Relaxed structures from a DFT study of Sn on Si's site at the Frank partial of interstitial type in Si (Fd-3m)

They can include metastable forms and reference structures, such as a clean host or a free molecule. Learned potentials proposed many of the starting structures, and made any amorphous part.

The defect in the dipole's cell (Si623Sn, charge +2), relaxed in r2SCAN:
624
Lattice="20.0514 -20.3168 -0.0005 20.2121 20.3168 -0.0013 0 0 15.3992" pbc="T T T"
Si 25.36 -12.387 0.025
Si 18.645 -9.757 0.019
Si 14.122 -9.155 0.003
Si 20.892 -9.011 0.041
Si 14.136 -6.766 0.042
Si 25.556 6.786 0.04
Si 18.796 9.019 0.039
Si 25.577 9.18 0.001
Si 21.045 9.769 0.016
Si 14.334 12.399 0.021
Si 25.37 -10.042 0.062
Si 27.659 -9.516 0.104
Si 27.652 -7.132 0.12
Si 20.913 -6.662 0.08
Si 29.922 -6.559 0.132
Si 23.19 -5.981 0.101
Si 16.368 -5.894 0.068
Si 23.225 -3.61 0.14
Si 16.38 -3.516 0.118
Si 11.799 -2.815 0.12
Si 18.657 -2.736 0.129
Si 21.031 2.751 0.128
Sn 27.934 2.773 0.111
Si 23.308 3.533 0.116
Si 16.448 3.604 0.14
Si 23.321 5.913 0.065
Si 16.492 5.98 0.101
Si 9.773 6.562 0.133
Si 18.771 6.668 0.079
Si 12.041 7.14 0.12
Si 12.035 9.524 0.103
Si 14.322 10.053 0.06
Si 29.937 -4.162 0.178
Si 25.507 -2.915 0.168
Si 18.707 -0.365 0.192
Si 20.982 0.379 0.192
Si 14.162 2.895 0.168
Si 9.759 4.162 0.179
Si 25.485 -0.507 0.284
Si 14.174 0.474 0.279
Si 11.914 -0.296 0.424
Si 27.768 0.113 0.447
Si 8.302 -1.343 1.47
Si 31.379 1.362 1.465
Si 6.015 -1.135 1.595
Si 33.735 -1.111 1.646
Si 33.668 1.154 1.597
Si 35.844 -1.947 1.732
Si 5.96 1.129 1.664
Si 3.852 1.963 1.738
Si 37.816 1.982 1.728
Si 22.089 18.35 1.73
Si 19.94 19.161 1.745
Si 19.751 -19.144 1.75
Si 17.567 -15.992 1.833
Si 6.382 -4.769 1.838
Si 8.501 -3.64 1.839
Si 31.232 3.666 1.846
Si 33.34 4.791 1.847
Si 22.13 16.009 1.833
Si 24.12 -16.052 1.872
Si 19.762 -15.199 1.854
Si 13.089 -13.199 1.868
Si 26.441 -13.244 1.949
Si 19.754 -12.868 1.898
Si 15.269 -12.226 1.888
Si 21.988 -12.14 1.922
Si 15.275 -9.869 1.926
Si 10.806 -9.574 1.89
Si 17.501 -9.014 1.948
Si 10.855 -7.194 1.889
Si 33.328 -4.731 1.897
Si 35.627 -4.249 1.867
Si 6.366 4.745 1.903
Si 28.837 7.215 1.885
Si 22.191 9.03 1.945
Si 28.882 9.595 1.891
Si 24.418 9.889 1.922
Si 17.704 12.152 1.918
Si 24.427 12.246 1.884
Si 19.94 12.881 1.895
Si 26.61 13.221 1.864
Si 13.253 13.257 1.946
Si 19.935 15.213 1.851
Si 28.738 -10.435 2.032
Si 22.006 -9.805 1.963
Si 24.282 -9.181 1.989
Si 30.999 -7.493 2.042
Si 24.3 -6.819 2.024
Si 17.516 -6.653 1.989
Si 26.582 -6.206 2.049
Si 12.976 -6.032 1.971
Si 19.777 -5.88 2.009
Si 12.966 -3.596 2.036
Si 19.876 3.529 2.049
Si 19.911 5.892 2.007
Si 26.702 6.069 1.985
Si 13.106 6.207 2.048
Si 22.172 6.668 1.987
Si 15.387 6.826 2.022
Si 8.697 7.499 2.043
Si 15.408 9.19 1.987
Si 17.684 9.816 1.961
Si 10.957 10.443 2.032
Si 26.613 -3.802 2.086
Si 19.807 -3.517 2.051
Si 22.094 -2.788 2.069
Si 15.225 -2.736 2.05
Si 22.117 -0.41 2.126
Si 17.567 0.422 2.124
Si 17.59 2.798 2.068
Si 24.43 2.751 2.07
Si 10.791 3.156 2.138
Si 13.07 3.8 2.084
Si 28.901 -3.186 2.152
Si 15.301 -0.341 2.176
Si 24.383 0.349 2.181
Si 26.65 3.651 2.151
Si 10.879 0.718 2.422
Si 28.819 -0.771 2.458
Si 8.829 -0.074 3.334
Si 30.864 0.082 3.326
Si 5.037 -1.926 3.542
Si 34.655 1.942 3.541
Si 32.538 -1.583 3.567
Si 2.881 -1.155 3.644
Si 36.808 1.173 3.643
Si 7.161 1.596 3.582
Si 20.765 -18.338 3.678
Si 36.843 -1.142 3.656
Si 2.851 1.16 3.664
Si 18.93 18.352 3.675
Si 20.835 -15.995 3.775
Si 23.052 -15.256 3.8
Si 16.484 -15.225 3.769
Si 16.434 -12.903 3.809
Si 23.078 -12.941 3.844
Si 18.646 -12.094 3.827
Si 11.955 -10.229 3.816
Si 9.707 -6.541 3.803
Si 5.181 -4.216 3.753
Si 9.728 -4.15 3.788
Si 32.251 -3.872 3.819
Si 7.443 3.885 3.824
Si 29.965 4.173 3.776
Si 34.532 4.234 3.761
Si 29.989 6.563 3.8
Si 32.124 7.722 3.793
Si 27.736 10.253 3.816
Si 21.049 12.11 3.824
Si 27.783 12.618 3.794
Si 23.261 12.921 3.805
Si 16.616 12.955 3.84
Si 23.224 15.243 3.763
Si 16.642 15.269 3.795
Si 18.861 16.009 3.771
Si 25.36 -12.387 3.875
Si 25.371 -10.043 3.912
Si 18.648 -9.754 3.869
Si 14.115 -9.164 3.853
Si 20.896 -9.006 3.891
Si 14.132 -6.772 3.893
Si 20.918 -6.655 3.93
Si 16.366 -5.898 3.918
Si 23.32 5.914 3.917
Si 18.77 6.668 3.929
Si 25.549 6.809 3.9
Si 18.796 9.019 3.888
Si 25.571 9.196 3.858
Si 21.044 9.769 3.866
Si 14.322 10.054 3.91
Si 14.334 12.399 3.872
Si 27.659 -9.517 3.954
Si 27.652 -7.134 3.971
Si 29.923 -6.566 3.987
Si 23.197 -5.969 3.952
Si 29.938 -4.172 4.039
Si 23.238 -3.593 3.991
Si 16.378 -3.518 3.969
Si 25.524 -2.887 4.019
Si 11.798 -2.814 3.97
Si 18.655 -2.738 3.98
Si 18.703 -0.366 4.043
Si 20.977 0.377 4.044
Si 21.014 2.75 3.986
Si 27.889 2.833 3.998
Si 14.162 2.894 4.018
Si 23.283 3.531 3.98
Si 16.448 3.604 3.99
Si 9.759 4.162 4.029
Si 16.492 5.98 3.95
Si 9.773 6.562 3.983
Si 12.041 7.14 3.97
Si 12.035 9.524 3.954
Si 25.513 -0.466 4.131
Si 14.174 0.474 4.128
Si 11.914 -0.296 4.274
Si 27.773 0.301 4.277
Si 8.302 -1.343 5.32
Si 31.386 1.354 5.315
Si 6.015 -1.135 5.445
Si 33.674 1.152 5.445
Si 33.737 -1.113 5.496
Si 5.96 1.129 5.513
Si 19.751 -19.143 5.6
Si 35.846 -1.948 5.583
Si 3.851 1.962 5.588
Si 37.816 1.983 5.578
Si 22.088 18.351 5.579
Si 19.94 19.161 5.595
Si 24.121 -16.053 5.722
Si 17.572 -15.992 5.687
Si 19.765 -15.198 5.706
Si 13.083 -13.204 5.716
Si 19.756 -12.867 5.748
Si 15.265 -12.229 5.736
Si 10.806 -9.575 5.739
Si 10.855 -7.195 5.738
Si 6.382 -4.768 5.689
Si 33.329 -4.731 5.747
Si 35.628 -4.249 5.717
Si 8.501 -3.639 5.689
Si 31.189 3.655 5.678
Si 33.31 4.785 5.682
Si 28.835 7.214 5.733
Si 28.884 9.594 5.739
Si 24.425 12.252 5.737
Si 19.939 12.882 5.744
Si 26.609 13.223 5.714
Si 19.935 15.213 5.701
Si 22.129 16.01 5.681
Si 26.442 -13.244 5.799
Si 21.99 -12.138 5.772
Si 15.273 -9.872 5.775
Si 22.009 -9.803 5.813
Si 24.285 -9.177 5.838
Si 17.5 -9.015 5.797
Si 17.516 -6.654 5.839
Si 12.976 -6.032 5.82
Si 6.367 4.745 5.752
Si 26.714 6.052 5.818
Si 22.171 6.67 5.838
Si 22.189 9.032 5.796
Si 15.407 9.19 5.836
Si 17.684 9.817 5.81
Si 24.414 9.898 5.777
Si 17.704 12.152 5.768
Si 13.254 13.257 5.796
Si 28.738 -10.436 5.883
Si 31 -7.495 5.896
Si 24.304 -6.814 5.873
Si 26.586 -6.198 5.898
Si 19.777 -5.879 5.858
Si 26.62 -3.791 5.934
Si 12.965 -3.596 5.886
Si 19.808 -3.516 5.9
Si 22.096 -2.786 5.919
Si 15.224 -2.737 5.9
Si 24.461 2.75 5.899
Si 17.583 2.798 5.921
Si 19.867 3.529 5.904
Si 26.724 3.612 5.899
Si 13.069 3.8 5.933
Si 19.909 5.893 5.858
Si 13.105 6.207 5.898
Si 15.386 6.826 5.872
Si 8.697 7.499 5.894
Si 10.958 10.442 5.884
Si 28.899 -3.147 5.988
Si 22.119 -0.409 5.975
Si 15.3 -0.341 6.027
Si 17.565 0.422 5.975
Si 24.385 0.353 6.027
Si 10.79 3.156 5.987
Si 28.81 -0.707 6.276
Si 10.879 0.718 6.272
Si 8.829 -0.074 7.184
Si 30.863 0.087 7.181
Si 5.037 -1.924 7.392
Si 32.535 -1.581 7.416
Si 7.161 1.595 7.432
Si 34.654 1.941 7.391
Si 20.765 -18.337 7.528
Si 2.881 -1.156 7.495
Si 36.843 -1.142 7.507
Si 2.851 1.159 7.515
Si 36.809 1.174 7.493
Si 18.93 18.352 7.525
Si 20.841 -15.995 7.624
Si 23.057 -15.255 7.65
Si 16.47 -15.226 7.613
Si 5.18 -4.215 7.604
Si 9.727 -4.15 7.637
Si 29.966 4.169 7.628
Si 34.512 4.233 7.598
Si 29.986 6.561 7.647
Si 32.121 7.72 7.642
Si 27.783 12.616 7.643
Si 23.222 15.247 7.614
Si 16.643 15.269 7.645
Si 18.862 16.009 7.621
Si 16.432 -12.904 7.657
Si 23.08 -12.94 7.693
Si 25.361 -12.385 7.724
Si 18.645 -12.095 7.676
Si 11.955 -10.231 7.666
Si 18.648 -9.754 7.718
Si 14.115 -9.164 7.702
Si 20.896 -9.005 7.74
Si 14.133 -6.772 7.742
Si 9.706 -6.542 7.651
Si 32.251 -3.869 7.668
Si 7.443 3.884 7.674
Si 25.556 6.792 7.738
Si 18.794 9.02 7.738
Si 25.575 9.185 7.7
Si 21.042 9.771 7.716
Si 27.736 10.251 7.663
Si 21.048 12.112 7.674
Si 14.334 12.399 7.722
Si 23.258 12.927 7.655
Si 16.616 12.954 7.69
Si 25.372 -10.04 7.761
Si 27.66 -9.514 7.803
Si 27.653 -7.13 7.82
Si 20.919 -6.654 7.78
Si 29.921 -6.551 7.832
Si 23.198 -5.967 7.801
Si 16.366 -5.898 7.767
Si 23.24 -3.591 7.841
Si 16.379 -3.518 7.818
Si 11.798 -2.815 7.82
Si 18.656 -2.737 7.829
Si 21.027 2.75 7.827
Si 27.893 2.831 7.815
Si 23.306 3.531 7.816
Si 16.441 3.604 7.84
Si 23.323 5.913 7.764
Si 16.49 5.98 7.8
Si 9.773 6.562 7.833
Si 18.768 6.669 7.778
Si 12.042 7.139 7.82
Si 12.036 9.522 7.804
Si 14.322 10.053 7.76
Si 29.935 -4.15 7.878
Si 25.527 -2.882 7.868
Si 18.705 -0.366 7.892
Si 20.979 0.378 7.891
Si 14.158 2.894 7.868
Si 9.759 4.162 7.879
Si 25.515 -0.46 7.979
Si 14.173 0.474 7.979
Si 11.913 -0.297 8.124
Si 27.774 0.311 8.125
Si 8.302 -1.342 9.17
Si 31.389 1.359 9.167
Si 6.015 -1.135 9.295
Si 33.733 -1.112 9.347
Si 33.675 1.153 9.296
Si 19.751 -19.144 9.45
Si 35.843 -1.947 9.433
Si 5.96 1.129 9.364
Si 3.851 1.963 9.438
Si 37.816 1.983 9.428
Si 22.088 18.351 9.43
Si 19.94 19.161 9.445
Si 17.574 -15.992 9.526
Si 6.382 -4.768 9.538
Si 8.501 -3.639 9.538
Si 31.191 3.658 9.53
Si 33.312 4.787 9.531
Si 22.13 16.01 9.534
Si 24.121 -16.053 9.573
Si 19.766 -15.197 9.55
Si 13.084 -13.203 9.564
Si 26.442 -13.244 9.649
Si 19.756 -12.866 9.596
Si 15.266 -12.228 9.585
Si 21.991 -12.137 9.62
Si 15.273 -9.871 9.624
Si 10.806 -9.574 9.588
Si 17.5 -9.015 9.646
Si 10.855 -7.194 9.587
Si 33.329 -4.73 9.596
Si 35.628 -4.249 9.566
Si 6.367 4.745 9.603
Si 28.835 7.215 9.58
Si 22.189 9.032 9.643
Si 28.884 9.595 9.587
Si 24.413 9.898 9.616
Si 17.704 12.152 9.618
Si 24.425 12.253 9.581
Si 19.939 12.882 9.595
Si 26.609 13.223 9.562
Si 13.254 13.258 9.645
Si 19.935 15.213 9.551
Si 28.738 -10.435 9.731
Si 22.009 -9.802 9.662
Si 24.285 -9.177 9.688
Si 30.999 -7.492 9.739
Si 24.305 -6.813 9.723
Si 17.517 -6.653 9.688
Si 26.586 -6.197 9.747
Si 12.976 -6.032 9.669
Si 19.778 -5.879 9.708
Si 12.965 -3.596 9.735
Si 19.809 -3.516 9.75
Si 15.224 -2.737 9.75
Si 24.461 2.751 9.746
Si 19.867 3.529 9.743
Si 26.724 3.613 9.712
Si 19.909 5.893 9.705
Si 26.714 6.053 9.665
Si 13.106 6.207 9.749
Si 22.17 6.67 9.684
Si 15.386 6.826 9.722
Si 8.697 7.499 9.743
Si 15.408 9.19 9.687
Si 17.684 9.817 9.661
Si 10.958 10.443 9.73
Si 26.621 -3.789 9.782
Si 28.901 -3.144 9.837
Si 22.097 -2.785 9.768
Si 22.119 -0.409 9.823
Si 17.566 0.422 9.823
Si 17.584 2.798 9.765
Si 10.79 3.156 9.839
Si 13.069 3.8 9.785
Si 15.3 -0.341 9.876
Si 24.385 0.354 9.875
Si 28.81 -0.703 10.126
Si 10.879 0.718 10.123
Si 8.829 -0.074 11.034
Si 30.862 0.093 11.032
Si 5.037 -1.926 11.242
Si 34.655 1.942 11.242
Si 32.531 -1.58 11.267
Si 2.882 -1.155 11.345
Si 36.809 1.173 11.343
Si 7.161 1.596 11.281
Si 20.764 -18.337 11.378
Si 36.843 -1.143 11.356
Si 2.851 1.16 11.365
Si 34.536 4.237 11.434
Si 18.93 18.351 11.375
Si 20.835 -15.995 11.473
Si 23.053 -15.255 11.5
Si 16.487 -15.223 11.455
Si 16.436 -12.901 11.505
Si 23.078 -12.941 11.543
Si 18.647 -12.093 11.524
Si 11.955 -10.228 11.515
Si 9.707 -6.541 11.5
Si 5.181 -4.216 11.454
Si 9.728 -4.149 11.486
Si 32.252 -3.87 11.517
Si 7.443 3.885 11.524
Si 29.967 4.175 11.477
Si 29.989 6.566 11.495
Si 32.124 7.724 11.49
Si 25.57 9.197 11.542
Si 27.736 10.255 11.51
Si 21.05 12.11 11.524
Si 27.783 12.619 11.492
Si 23.262 12.921 11.505
Si 16.616 12.955 11.54
Si 23.224 15.242 11.464
Si 16.642 15.269 11.495
Si 18.861 16.009 11.471
Si 25.36 -12.387 11.574
Si 25.371 -10.042 11.61
Si 18.649 -9.753 11.567
Si 14.116 -9.163 11.552
Si 20.897 -9.005 11.59
Si 14.133 -6.771 11.591
Si 20.919 -6.654 11.629
Si 16.366 -5.897 11.616
Si 27.889 2.834 11.631
Si 23.319 5.914 11.612
Si 18.771 6.668 11.628
Si 25.548 6.81 11.575
Si 18.796 9.019 11.588
Si 21.044 9.769 11.566
Si 14.322 10.054 11.61
Si 14.334 12.399 11.571
Si 27.659 -9.516 11.653
Si 27.652 -7.133 11.668
Si 29.922 -6.561 11.676
Si 23.198 -5.968 11.65
Si 29.938 -4.165 11.718
Si 23.24 -3.592 11.69
Si 16.378 -3.518 11.667
Si 25.527 -2.885 11.717
Si 11.799 -2.814 11.669
Si 18.655 -2.738 11.678
Si 18.705 -0.366 11.741
Si 20.979 0.378 11.74
Si 21.014 2.75 11.668
Si 14.162 2.894 11.718
Si 23.283 3.531 11.652
Si 16.448 3.604 11.69
Si 9.759 4.162 11.729
Si 16.492 5.98 11.65
Si 9.773 6.562 11.683
Si 12.041 7.141 11.67
Si 12.035 9.525 11.653
Si 25.513 -0.464 11.826
Si 14.174 0.474 11.828
Si 11.914 -0.296 11.974
Si 27.77 0.306 11.977
Si 8.302 -1.343 13.02
Si 31.387 1.365 13.02
Si 6.015 -1.135 13.145
Si 33.674 1.153 13.146
Si 33.734 -1.112 13.196
Si 5.96 1.129 13.213
Si 19.751 -19.143 13.3
Si 35.843 -1.947 13.282
Si 3.852 1.963 13.288
Si 37.815 1.982 13.278
Si 22.088 18.35 13.279
Si 19.94 19.161 13.295
Si 24.12 -16.052 13.422
Si 17.568 -15.992 13.381
Si 19.762 -15.199 13.403
Si 13.092 -13.194 13.41
Si 19.754 -12.867 13.447
Si 15.272 -12.224 13.433
Si 10.806 -9.573 13.437
Si 10.855 -7.193 13.436
Si 6.382 -4.77 13.388
Si 33.328 -4.73 13.447
Si 35.627 -4.249 13.416
Si 8.502 -3.64 13.388
Si 31.244 3.674 13.351
Si 33.348 4.798 13.363
Si 28.837 7.219 13.427
Si 28.881 9.598 13.435
Si 24.428 12.246 13.435
Si 19.94 12.881 13.445
Si 26.61 13.221 13.413
Si 19.935 15.213 13.401
Si 22.13 16.009 13.382
Si 26.441 -13.244 13.499
Si 21.989 -12.139 13.47
Si 15.276 -9.868 13.473
Si 22.007 -9.804 13.512
Si 24.283 -9.18 13.537
Si 17.502 -9.013 13.495
Si 17.517 -6.652 13.538
Si 12.976 -6.031 13.519
Si 26.651 3.66 13.456
Si 6.366 4.745 13.453
Si 26.701 6.077 13.497
Si 22.172 6.669 13.535
Si 22.191 9.03 13.494
Si 15.408 9.19 13.536
Si 17.684 9.816 13.51
Si 24.418 9.889 13.472
Si 17.704 12.152 13.468
Si 13.253 13.258 13.495
Si 28.738 -10.435 13.581
Si 30.998 -7.491 13.59
Si 24.302 -6.817 13.572
Si 26.584 -6.202 13.596
Si 19.778 -5.879 13.557
Si 26.62 -3.797 13.631
Si 12.966 -3.595 13.585
Si 19.808 -3.516 13.599
Si 22.095 -2.788 13.617
Si 15.225 -2.736 13.6
Si 17.59 2.798 13.618
Si 24.432 2.751 13.576
Si 19.876 3.529 13.598
Si 13.07 3.8 13.634
Si 19.911 5.892 13.556
Si 13.106 6.208 13.598
Si 15.387 6.826 13.572
Si 8.697 7.499 13.593
Si 10.957 10.444 13.581
Si 28.909 -3.173 13.674
Si 22.12 -0.41 13.674
Si 15.301 -0.341 13.726
Si 24.388 0.35 13.724
Si 17.567 0.422 13.674
Si 10.791 3.156 13.688
Si 28.823 -0.753 13.957
Si 10.879 0.718 13.972
Si 8.829 -0.074 14.883
Si 30.855 0.088 14.878
Si 5.037 -1.926 15.092
Si 32.532 -1.578 15.116
Si 7.161 1.595 15.131
Si 34.652 1.941 15.093
Si 20.765 -18.337 15.227
Si 2.882 -1.156 15.194
Si 36.843 -1.142 15.205
Si 2.851 1.159 15.214
Si 36.807 1.173 15.194
Si 18.93 18.351 15.224
Si 20.835 -15.995 15.324
Si 23.053 -15.255 15.35
Si 16.475 -15.226 15.313
Si 5.181 -4.216 15.303
Si 9.728 -4.151 15.337
Si 34.519 4.234 15.298
Si 30.117 4.26 15.314
Si 30.015 6.615 15.345
Si 32.144 7.748 15.341
Si 27.784 12.615 15.343
Si 23.224 15.243 15.313
Si 16.642 15.269 15.344
Si 18.861 16.009 15.321
Si 16.432 -12.904 15.357
Si 23.078 -12.941 15.393
Si 18.644 -12.097 15.375
Si 11.964 -10.212 15.365
Si 9.707 -6.543 15.351
Si 32.251 -3.869 15.368
Si 7.443 3.885 15.374
Si 27.737 10.248 15.363
Si 21.05 12.11 15.373
Si 23.261 12.921 15.355
Si 16.616 12.954 15.39
